Relaxed structures from a DFT study of interstitial Ge in Si (Fd-3m)

They can include metastable forms and reference structures, such as a clean host or a free molecule. Learned potentials proposed many of the starting structures, and made any amorphous part.

A periodic cell (GeSi216, charge -1, net moment 1 μB), relaxed in HSE06:
217
Lattice="16.3327 0 0 0 0 16.3327 0 -16.3327 0" pbc="T T T"
Si 6.277 -15.804 0.514
Si 3.299 -12.827 0.58
Si 11.573 -15.657 0.679
Si 0.674 -15.639 0.677
Si 8.847 -12.944 0.681
Si 14.289 -12.927 0.68
Si 6.112 -10.202 0.677
Si 11.563 -10.212 0.683
Si 0.611 -10.139 0.667
Si 3.399 -7.484 0.68
Si 8.845 -7.493 0.682
Si 14.276 -7.471 0.679
Si 0.684 -4.757 0.683
Si 6.129 -4.768 0.679
Si 11.593 -4.788 0.677
Si 8.936 -2.131 0.652
Si 3.417 -2.042 0.681
Si 14.298 -2.04 0.682
Si 10.209 -14.303 2.045
Si 15.65 -14.281 2.047
Si 7.477 -11.57 2.017
Si 12.925 -11.57 2.045
Si 1.965 -11.493 1.993
Si 10.199 -8.856 2.049
Si 4.753 -8.845 2.047
Si 15.615 -8.81 2.049
Si 2.042 -6.12 2.045
Si 7.486 -6.13 2.044
Si 12.934 -6.129 2.048
Si 4.775 -3.404 2.045
Si 10.255 -3.45 2.048
Si 15.661 -3.394 2.049
Si 7.589 -0.784 1.976
Si 2.042 -0.672 2.017
Si 12.935 -0.681 2.044
Ge 5.664 -15.191 2.683
Si 3.893 -13.421 2.708
Si 8.841 -15.674 3.382
Si 14.295 -15.65 3.406
Si 0.683 -12.908 3.387
Si 11.564 -12.933 3.405
Si 3.381 -10.21 3.387
Si 8.832 -10.221 3.409
Si 14.282 -10.203 3.406
Si 0.675 -7.477 3.406
Si 6.122 -7.49 3.406
Si 11.565 -7.49 3.405
Si 3.405 -4.759 3.405
Si 8.852 -4.772 3.405
Si 14.295 -4.76 3.405
Si 0.694 -2.027 3.409
Si 6.146 -2.036 3.382
Si 11.577 -2.047 3.405
Si 3.321 -15.689 3.479
Si 6.161 -12.848 3.479
Si 2 -14.27 4.799
Si 7.508 -14.298 4.779
Si 12.929 -14.291 4.767
Si 10.202 -11.576 4.773
Si 15.646 -11.568 4.761
Si 4.742 -11.527 4.799
Si 7.477 -8.851 4.774
Si 2.041 -8.841 4.761
Si 12.925 -8.847 4.769
Si 4.763 -6.124 4.767
Si 10.208 -6.13 4.768
Si 15.652 -6.12 4.769
Si 2.049 -3.397 4.773
Si 7.485 -3.407 4.758
Si 12.935 -3.403 4.768
Si 4.77 -0.703 4.779
Si 10.212 -0.68 4.758
Si 15.656 -0.672 4.774
Si 6.123 -15.651 6.13
Si 11.57 -15.654 6.127
Si 3.4 -12.928 6.139
Si 14.288 -12.928 6.129
Si 0.68 -10.208 6.121
Si 11.564 -10.209 6.126
Si 3.4 -7.483 6.129
Si 8.845 -7.49 6.126
Si 14.29 -7.485 6.125
Si 0.682 -4.759 6.126
Si 6.126 -4.765 6.127
Si 11.569 -4.764 6.124
Si 8.846 -2.041 6.119
Si 14.295 -2.04 6.126
Si 0.65 -15.645 6.167
Si 8.867 -12.935 6.157
Si 6.117 -10.178 6.167
Si 3.408 -2.062 6.157
Si 4.763 -14.291 7.494
Si 10.226 -14.292 7.504
Si 15.628 -14.288 7.511
Si 2.039 -11.567 7.492
Si 7.488 -11.565 7.491
Si 12.926 -11.569 7.487
Si 10.203 -8.851 7.488
Si 4.76 -8.823 7.511
Si 15.653 -8.848 7.484
Si 2.042 -6.121 7.487
Si 7.485 -6.127 7.486
Si 12.93 -6.125 7.486
Si 4.764 -3.421 7.504
Si 10.206 -3.401 7.481
Si 15.656 -3.398 7.488
Si 2.038 -0.683 7.491
Si 7.484 -0.679 7.485
Si 12.932 -0.68 7.486
Si 3.4 -15.654 8.847
Si 8.851 -15.656 8.846
Si 6.126 -12.928 8.847
Si 14.29 -10.207 8.845
Si 0.68 -7.485 8.845
Si 11.568 -7.488 8.845
Si 8.849 -4.765 8.843
Si 14.293 -4.763 8.845
Si 6.128 -2.046 8.846
Si 11.57 -2.044 8.843
Si 14.279 -15.651 8.861
Si 0.674 -12.926 8.851
Si 11.579 -12.932 8.858
Si 3.399 -10.202 8.851
Si 8.844 -10.211 8.851
Si 6.124 -7.474 8.861
Si 3.405 -4.774 8.858
Si 0.684 -2.039 8.851
Si 2.039 -14.29 10.206
Si 7.488 -14.293 10.205
Si 12.931 -14.291 10.218
Si 4.763 -11.567 10.206
Si 10.208 -11.571 10.207
Si 15.648 -11.566 10.211
Si 2.038 -8.843 10.211
Si 7.484 -8.848 10.207
Si 12.929 -8.848 10.207
Si 4.763 -6.126 10.218
Si 10.208 -6.127 10.206
Si 15.653 -6.124 10.207
Si 2.043 -3.403 10.207
Si 7.489 -3.406 10.206
Si 12.932 -3.403 10.206
Si 4.765 -0.683 10.205
Si 10.211 -0.684 10.206
Si 15.653 -0.679 10.207
Si 6.128 -15.656 11.565
Si 11.576 -15.657 11.564
Si 0.678 -15.65 11.568
Si 3.4 -12.928 11.566
Si 8.851 -12.934 11.567
Si 14.288 -12.928 11.57
Si 0.676 -10.204 11.571
Si 6.122 -10.206 11.568
Si 11.566 -10.21 11.567
Si 3.4 -7.483 11.57
Si 8.847 -7.492 11.565
Si 14.29 -7.485 11.568
Si 0.682 -4.761 11.567
Si 6.129 -4.771 11.564
Si 11.571 -4.766 11.566
Si 3.407 -2.046 11.567
Si 8.852 -2.047 11.566
Si 14.297 -2.042 11.565
Si 4.764 -14.292 12.92
Si 10.223 -14.297 12.917
Si 15.646 -14.287 12.926
Si 2.039 -11.566 12.928
Si 7.487 -11.57 12.922
Si 12.924 -11.568 12.928
Si 10.206 -8.851 12.929
Si 4.759 -8.841 12.926
Si 15.649 -8.844 12.933
Si 2.041 -6.119 12.928
Si 7.488 -6.134 12.924
Si 12.931 -6.126 12.931
Si 4.769 -3.418 12.917
Si 10.213 -3.407 12.93
Si 15.656 -3.401 12.929
Si 2.042 -0.682 12.922
Si 7.491 -0.686 12.924
Si 12.939 -0.683 12.924
Si 3.403 -15.653 14.276
Si 8.873 -15.661 14.267
Si 14.292 -15.651 14.288
Si 0.668 -12.925 14.281
Si 6.125 -12.931 14.276
Si 11.568 -12.933 14.29
Si 3.397 -10.196 14.281
Si 8.844 -10.212 14.291
Si 14.281 -10.207 14.287
Si 0.679 -7.476 14.287
Si 6.123 -7.487 14.288
Si 11.568 -7.491 14.289
Si 3.405 -4.763 14.29
Si 8.852 -4.78 14.282
Si 14.296 -4.763 14.289
Si 6.134 -2.068 14.268
Si 0.684 -2.039 14.291
Si 11.585 -2.047 14.282
Si 2.023 -14.299 15.623
Si 7.522 -14.285 15.602
Si 4.771 -11.551 15.623
Si 15.64 -11.56 15.647
Si 2.032 -8.835 15.647
Si 7.497 -3.423 15.641
Si 4.757 -0.717 15.602
Si 10.228 -0.692 15.641
Si 12.931 -14.292 15.652
Si 10.203 -11.575 15.653
Si 7.482 -8.849 15.65
Si 12.925 -8.848 15.655
Si 4.764 -6.126 15.652
Si 10.211 -6.134 15.653
Si 15.653 -6.12 15.655
Si 2.047 -3.398 15.653
Si 12.939 -3.406 15.653
Si 15.654 -0.677 15.65

A periodic cell (GeSi216), relaxed in HSE06:
217
Lattice="16.3327 0 0 0 0 16.3327 0 -16.3327 0" pbc="T T T"
Si 11.569 -15.652 0.684
Si 0.655 -15.645 0.655
Si 6.119 -15.647 0.674
Si 3.397 -12.917 0.664
Si 8.845 -12.927 0.681
Si 14.286 -12.925 0.682
Si 0.678 -10.204 0.678
Si 6.121 -10.203 0.676
Si 11.567 -10.203 0.685
Si 3.401 -7.484 0.679
Si 8.846 -7.493 0.676
Si 14.29 -7.484 0.682
Si 0.68 -4.763 0.68
Si 6.123 -4.766 0.679
Si 11.571 -4.765 0.684
Si 3.392 -2.041 0.668
Si 8.846 -2.044 0.68
Si 14.29 -2.043 0.681
Si 4.751 -14.278 2.018
Si 10.207 -14.289 2.041
Si 15.644 -14.288 2.038
Si 2.037 -11.566 2.037
Si 7.481 -11.56 2.031
Si 12.926 -11.566 2.043
Si 4.761 -8.846 2.039
Si 10.206 -8.846 2.045
Si 15.65 -8.845 2.041
Si 2.041 -6.123 2.041
Si 7.483 -6.137 2.029
Si 12.927 -6.127 2.046
Si 4.754 -3.4 2.029
Si 10.206 -3.406 2.04
Si 15.647 -3.407 2.039
Si 1.991 -0.685 1.991
Si 7.476 -0.682 2.031
Si 12.928 -0.683 2.044
Si 3.307 -15.616 3.307
Si 8.837 -15.651 3.391
Si 14.288 -15.651 3.402
Si 0.664 -12.917 3.397
Si 6.115 -12.915 3.381
Si 11.566 -12.929 3.405
Si 3.399 -10.206 3.399
Si 8.843 -10.209 3.401
Si 14.284 -10.202 3.402
Si 0.679 -7.484 3.401
Si 6.123 -7.488 3.399
Si 11.564 -7.486 3.407
Si 3.401 -4.76 3.401
Si 8.846 -4.781 3.382
Si 14.289 -4.765 3.402
Si 0.668 -2.041 3.392
Si 6.092 -2.019 3.389
Si 11.569 -2.049 3.406
Si 4.65 -0.613 4.65
Si 7.493 -14.258 4.73
Si 7.458 -3.414 4.733
Si 2.018 -14.278 4.751
Si 12.933 -14.285 4.764
Si 4.76 -11.566 4.76
Si 10.206 -11.567 4.765
Si 15.643 -11.559 4.762
Si 2.039 -8.846 4.761
Si 7.485 -8.847 4.763
Si 12.927 -8.846 4.766
Si 4.761 -6.13 4.761
Si 10.21 -6.122 4.766
Si 15.65 -6.126 4.763
Si 2.029 -3.4 4.754
Si 12.932 -3.409 4.769
Si 15.648 -0.68 4.762
Si 10.226 -0.648 4.754
Si 5.977 -15.516 5.977
Si 8.971 -2.149 6.05
Si 0.674 -15.647 6.119
Si 11.586 -15.647 6.135
Si 3.381 -12.915 6.115
Si 8.844 -12.928 6.126
Si 14.292 -12.925 6.126
Si 0.676 -10.203 6.121
Si 6.123 -10.207 6.123
Si 11.57 -10.209 6.128
Si 3.399 -7.488 6.124
Si 8.851 -7.488 6.122
Si 14.301 -7.497 6.125
Si 0.679 -4.766 6.123
Si 6.125 -4.777 6.125
Si 11.601 -4.793 6.132
Si 3.389 -2.019 6.092
Si 14.293 -2.044 6.126
Ge 6.595 -1.391 6.595
Si 4.73 -14.258 7.493
Si 10.224 -14.278 7.478
Si 15.652 -14.287 7.486
Si 2.031 -11.56 7.481
Si 7.485 -11.566 7.485
Si 12.933 -11.567 7.49
Si 15.653 -8.854 7.487
Si 4.762 -8.847 7.485
Si 10.21 -8.848 7.487
Si 2.029 -6.137 7.483
Si 7.486 -6.139 7.486
Si 12.952 -6.146 7.492
Si 4.733 -3.414 7.458
Si 10.258 -3.435 7.53
Si 15.653 -3.406 7.486
Si 2.031 -0.682 7.476
Si 12.941 -0.684 7.496
Si 8.337 -1.406 8.337
Si 3.391 -15.651 8.837
Si 0.681 -12.927 8.845
Si 6.126 -12.928 8.845
Si 3.401 -10.209 8.843
Si 8.849 -10.208 8.849
Si 14.294 -10.209 8.849
Si 0.675 -7.493 8.846
Si 11.576 -7.493 8.85
Si 3.382 -4.781 8.846
Si 0.68 -2.044 8.846
Si 8.946 -15.581 8.946
Si 14.297 -15.648 8.852
Si 11.578 -12.928 8.853
Si 6.122 -7.488 8.851
Si 8.851 -4.786 8.851
Si 14.296 -4.768 8.85
Si 11.584 -2.024 8.879
Si 6.05 -2.149 8.971
Si 2.041 -14.289 10.207
Si 7.478 -14.278 10.224
Si 12.945 -14.284 10.219
Si 4.765 -11.567 10.206
Si 10.21 -11.57 10.21
Si 15.659 -11.564 10.209
Si 12.934 -8.851 10.212
Si 2.045 -8.846 10.206
Si 7.487 -8.848 10.21
Si 4.766 -6.122 10.21
Si 10.215 -6.137 10.215
Si 15.656 -6.127 10.21
Si 2.04 -3.406 10.206
Si 12.945 -3.403 10.218
Si 15.656 -0.681 10.21
Si 4.754 -0.648 10.226
Si 7.529 -3.435 10.258
Si 10.294 -0.63 10.294
Si 0.684 -15.652 11.569
Si 6.135 -15.647 11.586
Si 11.644 -15.631 11.644
Si 3.405 -12.929 11.566
Si 8.853 -12.928 11.578
Si 14.302 -12.922 11.571
Si 0.685 -10.203 11.567
Si 6.128 -10.209 11.57
Si 11.572 -10.211 11.573
Si 3.407 -7.486 11.564
Si 8.85 -7.493 11.576
Si 14.293 -7.485 11.571
Si 0.684 -4.765 11.571
Si 6.132 -4.793 11.601
Si 11.572 -4.762 11.572
Si 3.406 -2.049 11.569
Si 8.879 -2.024 11.585
Si 14.303 -2.042 11.579
Si 4.764 -14.285 12.933
Si 10.219 -14.284 12.945
Si 15.657 -14.29 12.931
Si 2.043 -11.566 12.926
Si 7.49 -11.567 12.933
Si 12.934 -11.569 12.934
Si 10.212 -8.851 12.934
Si 4.766 -8.846 12.927
Si 15.654 -8.846 12.931
Si 2.046 -6.127 12.927
Si 12.932 -6.125 12.932
Si 4.769 -3.409 12.933
Si 10.218 -3.403 12.945
Si 15.658 -3.408 12.933
Si 2.044 -0.683 12.928
Si 7.496 -0.684 12.941
Si 7.492 -6.146 12.952
Si 12.969 -0.686 12.969
Si 3.402 -15.651 14.288
Si 8.852 -15.648 14.297
Si 14.307 -15.647 14.307
Si 0.682 -12.925 14.287
Si 6.126 -12.925 14.292
Si 11.571 -12.922 14.302
Si 3.402 -10.202 14.284
Si 8.849 -10.209 14.294
Si 14.292 -10.205 14.292
Si 0.682 -7.484 14.29
Si 6.125 -7.497 14.301
Si 11.571 -7.485 14.293
Si 3.402 -4.765 14.289
Si 8.85 -4.768 14.296
Si 14.293 -4.764 14.293
Si 0.681 -2.043 14.29
Si 6.126 -2.044 14.293
Si 11.579 -2.042 14.303
Si 2.038 -14.288 15.644
Si 4.762 -11.559 15.643
Si 2.039 -3.407 15.647
Si 4.762 -0.68 15.648
Si 15.648 -0.684 15.648
Si 7.486 -14.287 15.652
Si 12.931 -14.29 15.657
Si 10.209 -11.564 15.659
Si 15.652 -11.568 15.652
Si 7.487 -8.854 15.653
Si 2.041 -8.845 15.65
Si 12.931 -8.846 15.654
Si 4.763 -6.126 15.651
Si 10.21 -6.127 15.657
Si 15.652 -6.125 15.653
Si 7.486 -3.406 15.653
Si 12.933 -3.408 15.658
Si 10.21 -0.681 15.656

A periodic cell (GeSi216, charge +1, net moment 1 μB), relaxed in HSE06:
217
Lattice="16.3327 0 0 0 0 16.3327 0 -16.3327 0" pbc="T T T"
Si 0.673 -15.651 0.688
Si 6.134 -15.64 0.703
Si 11.573 -15.649 0.687
Si 3.401 -12.923 0.688
Si 8.85 -12.924 0.687
Si 14.292 -12.93 0.682
Si 0.679 -10.209 0.682
Si 6.125 -10.205 0.686
Si 11.571 -10.209 0.682
Si 3.399 -7.491 0.687
Si 8.85 -7.492 0.684
Si 14.291 -7.489 0.682
Si 0.674 -4.768 0.687
Si 6.115 -4.797 0.715
Si 11.574 -4.767 0.684
Si 3.389 -2.052 0.703
Si 8.879 -2.032 0.715
Si 14.288 -2.042 0.686
Si 4.759 -14.283 2.05
Si 10.209 -14.29 2.044
Si 15.649 -14.29 2.045
Si 2.04 -11.566 2.045
Si 7.486 -11.566 2.045
Si 12.931 -11.569 2.042
Si 4.763 -8.848 2.046
Si 10.211 -8.85 2.044
Si 15.652 -8.849 2.042
Si 2.04 -6.127 2.044
Si 12.932 -6.128 2.044
Si 15.649 -3.403 2.045
Si 2.033 -0.677 2.05
Si 12.93 -0.68 2.046
Si 7.492 -6.144 2.06
Si 4.764 -3.407 2.053
Si 10.227 -3.409 2.06
Si 7.489 -0.682 2.053
Si 3.4 -15.65 3.404
Si 14.291 -15.651 3.402
Si 8.851 -15.65 3.407
Si 0.679 -12.93 3.402
Si 6.125 -12.925 3.406
Si 11.571 -12.929 3.402
Si 3.401 -10.209 3.402
Si 8.848 -10.207 3.404
Si 14.291 -10.208 3.403
Si 0.679 -7.489 3.402
Si 6.123 -7.494 3.412
Si 11.569 -7.487 3.404
Si 3.4 -4.769 3.407
Si 8.849 -4.766 3.408
Si 14.29 -4.766 3.404
Si 0.675 -2.042 3.406
Si 6.126 -2.043 3.408
Si 11.576 -2.041 3.412
Si 2.039 -14.289 4.763
Si 7.487 -14.288 4.762
Si 12.934 -14.289 4.759
Si 4.763 -11.565 4.763
Si 10.211 -11.567 4.761
Si 15.652 -11.569 4.762
Si 2.039 -8.852 4.759
Si 7.489 -8.846 4.765
Si 12.93 -8.848 4.763
Si 4.763 -6.128 4.765
Si 10.209 -6.127 4.766
Si 15.65 -6.128 4.761
Si 2.038 -3.404 4.762
Si 7.487 -3.405 4.766
Si 12.929 -3.406 4.765
Si 4.762 -0.679 4.762
Si 10.21 -0.68 4.765
Si 15.647 -0.68 4.763
Si 6.124 -15.65 6.119
Si 11.578 -15.651 6.115
Si 0.674 -15.649 6.12
Si 3.399 -12.924 6.12
Si 8.85 -12.927 6.119
Si 14.291 -12.929 6.123
Si 0.679 -10.209 6.123
Si 6.123 -10.199 6.117
Si 11.569 -10.207 6.124
Si 3.401 -7.496 6.115
Si 8.847 -7.486 6.126
Si 14.29 -7.487 6.124
Si 0.677 -4.767 6.119
Si 6.126 -4.767 6.123
Si 11.568 -4.765 6.126
Si 3.4 -2.042 6.119
Si 8.85 -2.043 6.123
Si 14.282 -2.041 6.118
Si 4.765 -14.284 7.473
Si 10.226 -14.284 7.468
Si 15.65 -14.29 7.485
Si 2.04 -11.567 7.485
Si 7.492 -11.551 7.467
Si 12.932 -11.567 7.483
Si 4.763 -8.846 7.483
Si 10.209 -8.845 7.484
Si 15.65 -8.85 7.483
Si 2.034 -6.144 7.468
Si 7.486 -6.125 7.486
Si 12.927 -6.127 7.484
Si 4.759 -3.405 7.476
Si 10.208 -3.403 7.486
Si 15.634 -3.409 7.467
Si 2.034 -0.682 7.473
Si 7.488 -0.676 7.476
Si 12.928 -0.68 7.483
Si 8.877 -15.657 8.817
Si 14.286 -15.65 8.843
Si 3.377 -15.627 8.826
Si 0.674 -12.924 8.844
Si 6.115 -12.896 8.814
Si 11.574 -12.927 8.844
Si 3.4 -10.204 8.843
Si 8.849 -10.203 8.845
Si 14.29 -10.207 8.846
Si 0.677 -7.492 8.844
Si 6.126 -7.488 8.844
Si 11.568 -7.486 8.846
Si 3.407 -4.795 8.817
Si 8.849 -4.767 8.845
Si 14.286 -4.766 8.845
Si 6.14 -2.058 8.83
Si 0.646 -2.032 8.814
Si 11.57 -2.043 8.844
Si 7.582 -14.19 10.112
Si 1.94 -3.499 10.112
Si 4.764 -0.682 10.145
Si 2.031 -14.281 10.21
Si 12.931 -14.288 10.207
Si 4.764 -11.558 10.205
Si 10.227 -11.551 10.202
Si 15.649 -11.566 10.208
Si 2.038 -8.849 10.207
Si 7.487 -8.845 10.207
Si 12.929 -8.846 10.205
Si 4.759 -6.136 10.206
Si 10.208 -6.125 10.208
Si 15.634 -6.144 10.202
Si 7.487 -3.404 10.207
Si 12.928 -3.405 10.207
Si 10.218 -0.676 10.206
Si 15.64 -0.682 10.205
Si 6.219 -15.501 11.475
Si 3.25 -2.136 11.475
Si 11.575 -15.65 11.57
Si 0.658 -15.64 11.559
Si 3.39 -12.909 11.559
Si 8.88 -12.896 11.579
Si 14.288 -12.925 11.569
Si 0.675 -10.205 11.569
Si 6.126 -10.203 11.568
Si 11.576 -10.199 11.571
Si 3.4 -7.492 11.57
Si 8.85 -7.488 11.568
Si 14.282 -7.494 11.571
Si 0.646 -4.797 11.579
Si 6.14 -4.782 11.553
Si 11.57 -4.767 11.568
Si 8.864 -2.058 11.553
Si 14.285 -2.043 11.568
Ge 4.965 -0.883 12.729
Si 10.221 -14.284 12.929
Si 15.644 -14.283 12.934
Si 4.771 -14.241 12.923
Si 2.033 -11.562 12.934
Si 7.489 -11.558 12.929
Si 12.93 -11.565 12.931
Si 4.762 -8.849 12.932
Si 10.21 -8.846 12.931
Si 15.647 -8.848 12.931
Si 2.034 -6.138 12.929
Si 7.488 -6.136 12.935
Si 12.928 -6.128 12.931
Si 4.764 -3.467 12.929
Si 10.218 -3.405 12.935
Si 15.64 -3.407 12.929
Si 1.99 -0.689 12.923
Si 7.549 -0.682 12.929
Si 12.931 -0.679 12.932
Si 14.289 -15.65 14.294
Si 3.391 -15.642 14.303
Si 8.867 -15.627 14.317
Si 0.673 -12.923 14.293
Si 6.134 -12.909 14.304
Si 11.573 -12.924 14.295
Si 3.4 -10.207 14.293
Si 8.851 -10.204 14.294
Si 14.291 -10.209 14.293
Si 0.674 -7.491 14.295
Si 6.124 -7.492 14.294
Si 11.578 -7.496 14.293
Si 3.377 -4.784 14.316
Si 8.877 -4.795 14.286
Si 14.286 -4.769 14.294
Si 0.658 -2.052 14.304
Si 11.575 -2.042 14.294
Si 6.219 -2.136 14.444
Si 2.018 -14.268 15.676
Si 7.483 -14.281 15.663
Si 12.93 -14.289 15.655
Si 4.759 -11.562 15.661
Si 10.209 -11.567 15.654
Si 15.649 -11.566 15.654
Si 12.934 -8.852 15.655
Si 2.039 -8.848 15.655
Si 7.487 -8.849 15.656
Si 4.765 -6.138 15.659
Si 10.226 -6.144 15.66
Si 15.65 -6.127 15.654
Si 2.03 -3.401 15.663
Si 12.931 -3.404 15.656
Si 4.771 -0.689 15.704
Si 10.221 -0.682 15.659
Si 15.644 -0.677 15.661
Si 7.582 -3.499 15.754

A periodic cell (GeSi216, charge +2), relaxed in HSE06:
217
Lattice="16.3327 0 0 0 0 16.3327 0 -16.3327 0" pbc="T T T"
Si 6.118 -15.651 0.682
Si 0.705 -15.631 0.702
Si 3.407 -12.925 0.684
Si 8.82 -12.904 0.672
Si 14.312 -12.906 0.702
Si 0.686 -10.204 0.684
Si 6.119 -10.202 0.681
Si 11.567 -10.201 0.682
Si 3.408 -7.492 0.681
Si 8.841 -7.49 0.684
Si 14.292 -7.493 0.682
Si 0.707 -4.791 0.672
Si 6.12 -4.769 0.684
Si 11.548 -4.788 0.702
Si 8.822 -2.063 0.702
Si 3.409 -2.043 0.682
Si 11.483 -15.567 0.766
Si 14.376 -2.127 0.766
Si 4.763 -14.288 2.045
Si 2.045 -11.566 2.043
Si 7.471 -11.555 2.049
Si 12.926 -11.556 2.048
Si 4.764 -8.847 2.045
Si 10.205 -8.846 2.045
Si 15.655 -8.848 2.045
Si 2.056 -6.139 2.049
Si 7.482 -6.128 2.043
Si 12.934 -6.138 2.047
Si 4.764 -3.406 2.045
Si 2.055 -0.685 2.047
Si 7.472 -0.677 2.048
Si 15.662 -14.282 2.051
Si 10.127 -14.21 2.123
Si 15.733 -3.484 2.123
Si 10.198 -3.413 2.052
Si 12.93 -0.681 2.112
Si 8.82 -15.661 3.429
Si 3.407 -15.649 3.408
Si 14.312 -15.631 3.427
Si 0.689 -12.921 3.412
Si 6.12 -12.927 3.406
Si 11.577 -12.904 3.43
Si 3.404 -10.207 3.405
Si 8.844 -10.204 3.406
Si 14.294 -10.204 3.408
Si 0.683 -7.49 3.406
Si 6.123 -7.487 3.405
Si 11.565 -7.49 3.408
Si 3.407 -4.767 3.406
Si 8.838 -4.773 3.412
Si 14.282 -4.79 3.429
Si 11.548 -2.063 3.427
Si 0.707 -2.033 3.429
Si 6.12 -2.045 3.408
Si 2.045 -14.29 4.767
Si 7.471 -14.284 4.778
Si 12.926 -14.286 4.777
Si 4.762 -11.567 4.766
Si 10.2 -11.555 4.778
Si 15.653 -11.566 4.767
Si 2.044 -8.848 4.766
Si 7.483 -8.846 4.766
Si 12.93 -8.847 4.767
Si 4.765 -6.127 4.766
Si 10.206 -6.128 4.767
Si 15.659 -6.139 4.778
Si 2.056 -3.41 4.778
Si 7.482 -3.404 4.767
Si 12.934 -3.409 4.777
Si 4.763 -0.681 4.767
Si 10.202 -0.677 4.777
Si 15.658 -0.685 4.777
Si 6.119 -15.652 6.131
Si 11.567 -15.651 6.132
Si 0.686 -15.649 6.129
Si 3.404 -12.928 6.126
Si 8.844 -12.927 6.129
Si 14.294 -12.925 6.129
Si 0.683 -10.207 6.126
Si 6.124 -10.207 6.126
Si 11.569 -10.202 6.131
Si 3.403 -7.487 6.126
Si 8.844 -7.487 6.126
Si 14.291 -7.492 6.131
Si 0.683 -4.767 6.129
Si 6.123 -4.766 6.126
Si 11.565 -4.769 6.129
Si 3.408 -2.042 6.131
Si 8.841 -2.045 6.129
Si 14.292 -2.043 6.132
Si 4.764 -14.288 7.486
Si 10.205 -14.288 7.487
Si 15.655 -14.288 7.485
Si 2.044 -11.567 7.485
Si 7.483 -11.567 7.487
Si 12.93 -11.566 7.486
Si 4.764 -8.847 7.486
Si 10.205 -8.847 7.486
Si 15.655 -8.847 7.486
Si 2.044 -6.127 7.487
Si 7.483 -6.127 7.485
Si 12.93 -6.128 7.486
Si 4.764 -3.406 7.486
Si 10.205 -3.406 7.485
Si 15.655 -3.406 7.487
Si 2.045 -0.681 7.486
Si 7.482 -0.681 7.486
Si 12.93 -0.681 7.486
Si 3.408 -15.652 8.841
Si 14.292 -15.651 8.84
Si 8.841 -15.649 8.843
Si 0.683 -12.927 8.843
Si 6.123 -12.928 8.846
Si 11.565 -12.925 8.843
Si 3.403 -10.207 8.846
Si 8.844 -10.207 8.846
Si 14.291 -10.202 8.841
Si 0.683 -7.487 8.846
Si 6.124 -7.487 8.846
Si 11.569 -7.492 8.841
Si 3.404 -4.766 8.846
Si 8.844 -4.767 8.843
Si 14.294 -4.769 8.843
Si 0.686 -2.045 8.843
Si 6.119 -2.042 8.841
Si 11.567 -2.043 8.84
Si 2.056 -14.284 10.194
Si 7.482 -14.29 10.205
Si 12.934 -14.286 10.195
Si 4.765 -11.567 10.206
Si 10.206 -11.566 10.205
Si 15.659 -11.555 10.194
Si 2.044 -8.846 10.206
Si 7.483 -8.848 10.206
Si 12.93 -8.847 10.205
Si 4.762 -6.127 10.206
Si 10.2 -6.139 10.194
Si 15.653 -6.128 10.205
Si 2.045 -3.404 10.205
Si 7.471 -3.41 10.194
Si 12.926 -3.409 10.195
Si 4.764 -0.681 10.205
Si 10.202 -0.685 10.195
Si 15.658 -0.677 10.195
Si 0.707 -15.661 11.542
Si 11.548 -15.631 11.545
Si 14.282 -12.903 11.542
Si 11.577 -4.791 11.543
Si 14.312 -2.063 11.545
Si 8.82 -2.033 11.543
Si 6.12 -15.649 11.564
Si 3.407 -12.927 11.566
Si 8.838 -12.921 11.56
Si 0.683 -10.204 11.566
Si 6.123 -10.207 11.567
Si 11.565 -10.204 11.564
Si 3.404 -7.487 11.567
Si 8.844 -7.49 11.566
Si 14.294 -7.49 11.564
Si 0.689 -4.773 11.56
Si 6.12 -4.767 11.566
Si 3.407 -2.045 11.564
Si 15.733 -14.21 12.849
Si 10.127 -3.484 12.849
Si 4.765 -14.288 12.927
Si 10.198 -14.282 12.921
Si 2.056 -11.555 12.923
Si 7.482 -11.566 12.929
Si 12.934 -11.556 12.924
Si 4.764 -8.847 12.927
Si 10.205 -8.848 12.927
Si 15.655 -8.846 12.927
Si 2.045 -6.128 12.929
Si 7.471 -6.139 12.923
Si 12.926 -6.138 12.925
Si 4.763 -3.406 12.927
Si 15.662 -3.413 12.921
Si 2.055 -0.677 12.924
Si 7.472 -0.685 12.925
Si 12.93 -0.681 12.86
Si 14.377 -15.567 14.206
Si 11.483 -2.127 14.206
Si 3.409 -15.651 14.29
Si 8.822 -15.631 14.27
Si 0.707 -12.903 14.3
Si 6.12 -12.925 14.288
Si 11.548 -12.906 14.27
Si 3.408 -10.202 14.291
Si 8.841 -10.204 14.288
Si 14.292 -10.201 14.29
Si 0.686 -7.49 14.288
Si 6.119 -7.492 14.291
Si 11.567 -7.493 14.29
Si 3.407 -4.769 14.288
Si 8.82 -4.79 14.3
Si 14.312 -4.788 14.27
Si 0.705 -2.063 14.27
Si 6.118 -2.043 14.29
Si 2.055 -14.286 15.648
Si 15.658 -11.556 15.648
Si 10.202 -6.138 15.648
Si 7.472 -3.409 15.648
Si 7.472 -14.286 15.656
Si 12.93 -14.221 15.652
Si 4.764 -11.566 15.652
Si 10.202 -11.556 15.656
Si 2.045 -8.847 15.652
Si 7.482 -8.847 15.652
Si 12.93 -8.847 15.652
Si 4.763 -6.128 15.652
Si 15.658 -6.138 15.656
Si 12.93 -3.473 15.652
Si 2.055 -3.408 15.656
Si 4.763 -0.681 15.652
Si 10.137 -0.681 15.652
Ge 12.93 -0.68 15.652
Si 15.723 -0.681 15.652
